Relaxed point defects in Mg4Te3S (Pmm2)

Each is one defect in a periodic cell, named by the atoms that it adds and removes. Nearby atoms may have rearranged, and its site needn't be the most stable one. Unless it was free, the lattice is the bulk crystal's, which may come from another functional.

One interstitial He atom (HeMg32S8Te24), relaxed in r2SCAN with the lattice free:
65
Lattice="-8.8568 -8.9168 0 -8.8568 8.9168 0 26.5703 0 -12.429" pbc="T T T"
Mg 8.895 -0.012 -12.373
Mg 13.304 -0.012 -12.409
Mg 17.72 -0.012 -12.409
Mg 22.129 -0.012 -12.373
Mg 13.299 -4.471 -12.035
Mg 17.725 -4.471 -12.035
Mg 13.299 4.447 -12.035
Mg 17.725 4.447 -12.035
S 11.084 -4.471 -10.777
S 15.512 -4.473 -10.773
S 11.084 4.446 -10.777
S 15.512 4.448 -10.773
Te 6.655 -0.012 -10.708
Te 11.105 -0.012 -10.716
Te 15.512 -0.012 -10.731
Te 19.919 -0.012 -10.716
Mg 11.083 -6.48 -9.32
Mg 6.655 -2.457 -9.314
Mg 11.084 -2.461 -9.32
Mg 15.512 -2.456 -9.325
Mg 6.655 2.432 -9.314
Mg 11.084 2.436 -9.32
Mg 15.512 2.431 -9.325
Mg 11.083 6.456 -9.32
Te 8.869 -6.565 -7.652
Te 13.298 -2.377 -7.652
Te 13.298 2.352 -7.652
Te 8.869 6.54 -7.652
Te 4.438 -2.369 -7.646
Te 8.872 -2.369 -7.646
Te 4.438 2.344 -7.646
Te 8.872 2.344 -7.646
Mg 0.025 -0.012 -6.215
Mg 4.44 -0.012 -6.194
Mg 8.87 -0.012 -6.194
Mg 4.429 8.905 -6.215
Mg 0.015 -4.473 -5.814
Mg 4.439 -4.469 -5.814
Mg 0.015 4.448 -5.814
Mg 4.439 4.444 -5.814
S -2.202 -4.476 -4.56
S 2.227 -4.471 -4.555
Te -2.202 -0.012 -4.571
S 2.227 4.446 -4.555
S -2.202 4.452 -4.56
Te -6.628 -0.012 -4.523
Te 2.225 -0.012 -4.523
Te 6.655 -0.012 -4.523
Mg -2.202 -6.492 -3.108
Mg -6.63 -2.452 -3.107
Mg -2.202 -2.454 -3.125
Mg 2.227 -2.452 -3.107
Mg -6.63 2.427 -3.107
Mg -2.202 2.43 -3.125
Mg 2.227 2.427 -3.107
Mg -2.202 6.467 -3.108
He -2.202 -0.012 -1.488
Te -4.414 -6.575 -1.435
Te -8.846 -2.366 -1.435
Te -4.42 -2.365 -1.432
Te 0.017 -2.365 -1.432
Te -8.846 2.341 -1.435
Te -4.42 2.341 -1.432
Te 0.017 2.341 -1.432
Te -4.414 6.551 -1.435
